Relaxed structures: TiV27Co4

A second Ti atom was put on V sites at different distances from the first, in Ti-doped V7Co. All runs used one cell of 32 atoms, in which the atoms and the lattice relaxed.

TiV27Co4 (I4/mmm), relaxed in r2SCAN:
{"group": "I4/mmm", "cell": {"a": 8.338, "c": 11.77}, "sites": [["Co", "4c", 0, 0.5, 0], ["Co", "4e", 0, 0, 0.2505], ["Ti", "2a", 0, 0, 0], ["V", "2b", 0, 0, 0.5], ["V", "4d", 0, 0.5, 0.25], ["V", "8f", 0.25, 0.25, 0.25], ["V", "8h", 0.2487, 0.2487, 0], ["V", "16n", 0, 0.2488, 0.3755], ["V", "16n", 0, 0.2542, 0.1271]]}

TiV27Co4 (I4/mmm), relaxed in PBEsol:
{"group": "I4/mmm", "cell": {"a": 8.275, "c": 11.691}, "sites": [["Co", "4c", 0, 0.5, 0], ["Co", "4e", 0, 0, 0.2505], ["Ti", "2a", 0, 0, 0], ["V", "2b", 0, 0, 0.5], ["V", "4d", 0, 0.5, 0.25], ["V", "8f", 0.25, 0.25, 0.25], ["V", "8h", 0.2492, 0.2492, 0], ["V", "16n", 0, 0.2489, 0.3754], ["V", "16n", 0, 0.2538, 0.127]]}

TiV13Co2 (Cm), close pair, relaxed in r2SCAN:
{"group": "Cm", "cell": {"a": 14.143, "b": 8.306, "c": 8.423, "beta": 123.5}, "sites": [["Co", "2a", 0.0016, 0.5, 0.4999], ["Co", "2a", 0.2489, 0, 0.7504], ["Co", "2a", 0.2504, 0.5, 0.2482], ["Co", "2a", 0.4993, 0.5, 0.0014], ["Ti", "2a", 0.2481, 0, 0.2454], ["Ti", "2a", 0.3759, 0, 0.6276], ["V", "2a", 0.0004, 0, 0.4983], ["V", "2a", 0.0016, 0.5, 0.0045], ["V", "2a", 0.122, 0, 0.3785], ["V", "2a", 0.1244, 0, 0.8711], ["V", "2a", 0.1252, 0.5, 0.3777], ["V", "2a", 0.1253, 0.5, 0.8746], ["V", "2a", 0.2499, 0.5, 0.7517], ["V", "2a", 0.3746, 0.5, 0.1224], ["V", "2a", 0.375, 0.5, 0.6261], ["V", "2a", 0.378, 0, 0.122], ["V", "4b", 0.0025, 0.2442, 0.7539], ["V", "4b", 0.1228, 0.2546, 0.1229], ["V", "4b", 0.1255, 0.2513, 0.6273], ["V", "4b", 0.2469, 0.255, 0.4942], ["V", "4b", 0.2513, 0.2482, 0.0022], ["V", "4b", 0.3741, 0.2516, 0.8725], ["V", "4b", 0.3775, 0.2551, 0.3777], ["V", "4b", 0.4992, 0.2496, 0.2495]]}

TiV13Co2 (Cm), close pair, relaxed in PBEsol:
{"group": "Cm", "cell": {"a": 14.107, "b": 8.291, "c": 8.306, "beta": 123.86}, "sites": [["Co", "2a", 0.0013, 0.5, 0.5], ["Co", "2a", 0.2492, 0, 0.7503], ["Co", "2a", 0.2506, 0.5, 0.2488], ["Co", "2a", 0.499, 0.5, 0.0008], ["Ti", "2a", 0.2477, 0, 0.2443], ["Ti", "2a", 0.3762, 0, 0.6283], ["V", "2a", 0.0001, 0, 0.4984], ["V", "2a", 0.0022, 0.5, 0.0058], ["V", "2a", 0.1222, 0, 0.3776], ["V", "2a", 0.1237, 0, 0.8699], ["V", "2a", 0.1255, 0.5, 0.3775], ["V", "2a", 0.1256, 0.5, 0.875], ["V", "2a", 0.25, 0.5, 0.7515], ["V", "2a", 0.3745, 0.5, 0.1229], ["V", "2a", 0.3749, 0.5, 0.6258], ["V", "2a", 0.3777, 0, 0.1225], ["V", "4b", 0.0022, 0.245, 0.7534], ["V", "4b", 0.123, 0.254, 0.1231], ["V", "4b", 0.1255, 0.2513, 0.6268], ["V", "4b", 0.2474, 0.2545, 0.4952], ["V", "4b", 0.2509, 0.2489, 0.0013], ["V", "4b", 0.3744, 0.2515, 0.8734], ["V", "4b", 0.3771, 0.2544, 0.3772], ["V", "4b", 0.4993, 0.2499, 0.2498]]}

TiV13Co2 (Imma), middle pair, relaxed in r2SCAN:
{"group": "Imma", "cell": {"a": 8.156, "b": 11.848, "c": 8.539}, "sites": [["Co", "4b", 0, 0, 0.5], ["Co", "4e", 0, 0.25, 0.0009], ["Ti", "4d", 0.25, 0.25, 0.75], ["V", "4a", 0, 0, 0], ["V", "4c", 0.25, 0.25, 0.25], ["V", "4e", 0, 0.25, 0.5044], ["V", "8g", 0.25, 0.0009, 0.75], ["V", "8h", 0, 0.1182, 0.7501], ["V", "8h", 0, 0.1273, 0.2511], ["V", "16j", 0.249, 0.1238, 0.0044]]}

TiV13Co2 (Imma), middle pair, relaxed in PBEsol:
{"group": "Imma", "cell": {"a": 8.171, "b": 11.752, "c": 8.402}, "sites": [["Co", "4b", 0, 0, 0.5], ["Co", "4e", 0, 0.25, 0.999], ["Ti", "4c", 0.25, 0.25, 0.25], ["V", "4a", 0, 0, 0], ["V", "4d", 0.25, 0.25, 0.75], ["V", "4e", 0, 0.25, 0.4973], ["V", "8g", 0.25, 0.0006, 0.25], ["V", "8h", 0, 0.1195, 0.2498], ["V", "8h", 0, 0.1268, 0.7494], ["V", "16j", 0.2494, 0.1238, 0.9956]]}

TiV13Co2 (Cm), far pair, relaxed in r2SCAN:
{"group": "Cm", "cell": {"a": 14.237, "b": 8.55, "c": 8.17, "beta": 123.96}, "sites": [["Co", "2a", 0.0002, 0.5, 0.4979], ["Co", "2a", 0.2491, 0, 0.7512], ["Co", "2a", 0.251, 0.5, 0.2499], ["Co", "2a", 0.4996, 0.5, 0.001], ["Ti", "2a", 0.2498, 0.5, 0.7493], ["Ti", "2a", 0.3742, 0, 0.6236], ["V", "2a", 0.0041, 0.5, 0.0082], ["V", "2a", 0.1224, 0.5, 0.3693], ["V", "2a", 0.1225, 0.5, 0.8783], ["V", "2a", 0.1251, 0, 0.3751], ["V", "2a", 0.1262, 0, 0.8763], ["V", "2a", 0.2466, 0, 0.2417], ["V", "2a", 0.3745, 0, 0.1249], ["V", "2a", 0.3769, 0.5, 0.1309], ["V", "2a", 0.3778, 0.5, 0.622], ["V", "2a", 0.4998, 0.5, 0.4998], ["V", "4b", 0.0017, 0.2462, 0.7526], ["V", "4b", 0.1231, 0.2466, 0.6232], ["V", "4b", 0.1254, 0.248, 0.1261], ["V", "4b", 0.2486, 0.2554, 0.4994], ["V", "4b", 0.2501, 0.2519, 0.9982], ["V", "4b", 0.3745, 0.2479, 0.3732], ["V", "4b", 0.377, 0.2465, 0.8769], ["V", "4b", 0.4996, 0.2508, 0.2507]]}

TiV13Co2 (Cm), far pair, relaxed in PBEsol:
{"group": "Cm", "cell": {"a": 14.153, "b": 8.397, "c": 8.198, "beta": 124.1}, "sites": [["Co", "2a", 0.2494, 0, 0.7508], ["Co", "2a", 0.2509, 0.5, 0.2497], ["Co", "2a", 0.4996, 0.5, 0.0011], ["Co", "2a", 0.5, 0, 0.4983], ["Ti", "2a", 0.2494, 0.5, 0.7499], ["Ti", "2a", 0.3744, 0, 0.6236], ["V", "2a", 0.0001, 0, 0.4995], ["V", "2a", 0.0034, 0.5, 0.0067], ["V", "2a", 0.1229, 0.5, 0.3701], ["V", "2a", 0.123, 0.5, 0.8784], ["V", "2a", 0.125, 0, 0.3744], ["V", "2a", 0.1259, 0, 0.8765], ["V", "2a", 0.2471, 0, 0.2432], ["V", "2a", 0.3746, 0, 0.1249], ["V", "2a", 0.3767, 0.5, 0.1299], ["V", "2a", 0.3774, 0.5, 0.6225], ["V", "4b", 0.0018, 0.2456, 0.7529], ["V", "4b", 0.1231, 0.2462, 0.6232], ["V", "4b", 0.1255, 0.2485, 0.1262], ["V", "4b", 0.2485, 0.2554, 0.4987], ["V", "4b", 0.2503, 0.2512, 0.9989], ["V", "4b", 0.3745, 0.2489, 0.3733], ["V", "4b", 0.377, 0.247, 0.8768], ["V", "4b", 0.4995, 0.2504, 0.2502]]}
